Relaxed structures: Fm-3m PbSe(100) on Pm-3m KMnF3(100)

2 cells of PbSe(100) on 1 of KMnF3(100), with [010] along [011]; the film is strained by −4.4% and −4.4% in the plane and +1.1% along its normal. The learned potential PET-MAD placed the film on the substrate, for up to three pairs of terminations. DFT then relaxed up to 6 Å on each side of the interface, with the rest of the substrate held and the rest of the film rigid, and the same atoms of each slab alone.

The interface (30 F, 10 K, 10 Mn, 16 Pb and 16 Se atoms), relaxed in r2SCAN+rVV10:
82
Lattice="5.8731 0 0 0 5.8731 0 0 0 56" pbc="T T F"
F 5.864 0.002 6.937
F 2.938 2.936 6.939
K 2.943 0.005 7.15
K 0 2.938 7.152
F 1.47 1.468 8.941
F 4.404 1.468 8.944
Mn 2.935 2.936 8.885
F 1.469 4.408 8.938
F 4.406 4.405 8.942
Mn 5.872 5.872 8.884
F 0.002 0 10.875
K 2.934 0.001 10.928
F 2.935 2.936 10.878
K 5.871 2.937 10.93
Mn 0 0 12.851
F 1.468 1.468 12.851
F 4.405 1.468 12.851
Mn 2.937 2.937 12.851
F 1.468 4.405 12.851
F 4.405 4.405 12.851
F 0 0 14.928
K 2.937 0 14.928
K 0 2.937 14.928
F 2.937 2.937 14.928
Mn 0 0 17.004
F 1.468 1.468 17.004
F 4.405 1.468 17.004
Mn 2.937 2.937 17.004
F 1.468 4.405 17.004
F 4.405 4.405 17.004
F 0 0 19.081
K 2.937 0 19.081
K 0 2.937 19.081
F 2.937 2.937 19.081
F 1.475 1.46 21.105
F 4.411 1.471 21.108
Mn 2.937 2.934 21.118
F 1.463 4.397 21.101
F 4.4 4.407 21.104
Mn 0.001 5.87 21.118
K 0.002 2.933 23.122
K 2.936 5.867 23.122
F 2.933 2.937 23.161
F 0.004 5.863 23.161
F 4.336 1.394 25.084
F 1.4 1.531 25.088
F 4.476 4.329 25.09
F 1.538 4.469 25.094
Mn 2.937 2.93 25.201
Mn 0 5.868 25.201
Pb 0 2.934 27.509
Pb 2.933 5.865 27.509
Se 2.936 2.929 27.834
Se 5.87 5.87 27.834
Se 5.868 2.934 30.589
Se 2.926 5.864 30.59
Pb 2.931 2.928 30.768
Pb 5.863 5.871 30.768
Se 2.929 2.932 33.836
Pb 5.865 2.932 33.836
Pb 2.929 5.869 33.836
Se 5.865 5.869 33.836
Pb 2.929 2.932 36.942
Se 5.865 2.932 36.942
Se 2.929 5.869 36.942
Pb 5.865 5.869 36.942
Se 2.929 2.932 40.048
Pb 5.865 2.932 40.048
Pb 2.929 5.869 40.048
Se 5.865 5.869 40.048
Pb 2.929 2.932 43.154
Se 5.865 2.932 43.154
Se 2.929 5.869 43.154
Pb 5.865 5.869 43.154
Se 2.937 2.927 46.371
Pb 5.871 2.929 46.355
Se 0 5.864 46.371
Pb 2.934 5.865 46.355
Pb 2.926 2.932 49.317
Se 5.867 2.932 49.291
Se 2.931 5.868 49.291
Pb 5.862 5.868 49.317

The strained slab of Fm-3m PbSe(100) alone (16 Pb and 16 Se atoms), relaxed in r2SCAN+rVV10:
32
Lattice="5.8731 0 0 0 5.8731 0 0 0 35.84" pbc="T T F"
Se 2.924 2.929 7.108
Pb 5.861 2.928 7.147
Pb 2.923 5.867 7.147
Se 5.858 5.864 7.108
Pb 2.921 2.932 10.08
Se 5.858 2.933 10.103
Se 2.921 5.869 10.104
Pb 5.858 5.869 10.08
Se 2.921 2.932 13.263
Pb 5.858 2.932 13.263
Pb 2.921 5.868 13.263
Se 5.858 5.868 13.263
Pb 2.921 2.932 16.369
Se 5.858 2.932 16.369
Se 2.921 5.868 16.369
Pb 5.858 5.868 16.369
Se 2.921 2.932 19.475
Pb 5.858 2.932 19.475
Pb 2.921 5.868 19.475
Se 5.858 5.868 19.475
Pb 2.921 2.932 22.581
Se 5.858 2.932 22.581
Se 2.921 5.868 22.581
Pb 5.858 5.868 22.581
Se 2.929 2.926 25.799
Pb 5.863 2.928 25.782
Pb 2.927 5.864 25.782
Se 5.865 5.863 25.799
Pb 2.918 2.931 28.745
Se 5.86 2.931 28.718
Se 2.923 5.868 28.718
Pb 5.855 5.868 28.745

The interface (30 F, 10 K, 10 Mn, 16 Pb and 16 Se atoms), relaxed in r2SCAN+rVV10:
82
Lattice="5.8731 0 0 0 5.8731 0 0 0 56" pbc="T T F"
F 1.468 1.473 6.706
F 4.406 1.469 6.704
F 1.464 4.411 6.705
F 4.401 4.406 6.705
Mn 5.871 0.001 6.757
Mn 2.934 2.937 6.757
K 2.941 0.003 8.644
K 0 2.944 8.647
F 5.87 0 8.716
F 2.935 2.936 8.716
Mn 5.872 -0.001 10.69
F 1.467 1.47 10.686
F 4.403 1.468 10.687
Mn 2.934 2.935 10.69
F 1.468 4.409 10.685
F 4.407 4.403 10.686
F 0 0 12.658
K 2.937 0 12.658
K 0 2.937 12.658
F 2.937 2.937 12.658
Mn 0 0 14.734
F 1.468 1.468 14.734
F 4.405 1.468 14.734
Mn 2.937 2.937 14.734
F 1.468 4.405 14.734
F 4.405 4.405 14.734
F 0 0 16.811
K 2.937 0 16.811
K 0 2.937 16.811
F 2.937 2.937 16.811
Mn 0 0 18.887
F 1.468 1.468 18.887
F 4.405 1.468 18.887
Mn 2.937 2.937 18.887
F 1.468 4.405 18.887
F 4.405 4.405 18.887
K 2.938 0 20.917
K 0.002 2.936 20.917
F 2.939 2.937 20.953
F 0.002 5.872 20.953
F 1.472 1.468 22.961
F 4.409 1.467 22.961
Mn 2.94 2.936 23.047
F 1.472 4.404 22.961
F 4.408 4.404 22.962
Mn 0.004 5.872 23.047
K 0.004 2.935 24.807
K 2.94 5.872 24.807
F 0.006 -0.001 25.104
F 2.942 2.935 25.104
Pb 2.949 2.934 27.901
Pb 0.012 5.871 27.901
Se 0.013 2.934 27.96
Se 2.949 5.871 27.96
Se 2.949 2.936 30.937
Se 0.011 5.871 30.937
Pb 2.948 0 30.98
Pb 0.013 2.935 30.98
Se 0.013 2.935 34.089
Pb 2.949 2.935 34.089
Pb 0.013 5.872 34.089
Se 2.949 5.872 34.089
Pb 0.013 2.935 37.195
Se 2.949 2.935 37.195
Se 0.013 5.872 37.195
Pb 2.949 5.872 37.195
Se 0.013 2.935 40.301
Pb 2.949 2.935 40.301
Pb 0.013 5.872 40.301
Se 2.949 5.872 40.301
Pb 0.013 2.935 43.407
Se 2.949 2.935 43.407
Se 0.013 5.872 43.407
Pb 2.949 5.872 43.407
Se 0.021 2.93 46.625
Pb 2.955 2.931 46.608
Pb 0.018 5.868 46.608
Se 2.957 5.866 46.625
Se 2.951 2.935 49.544
Se 0.015 5.871 49.544
Pb 0.01 2.934 49.571
Pb 2.946 5.871 49.571
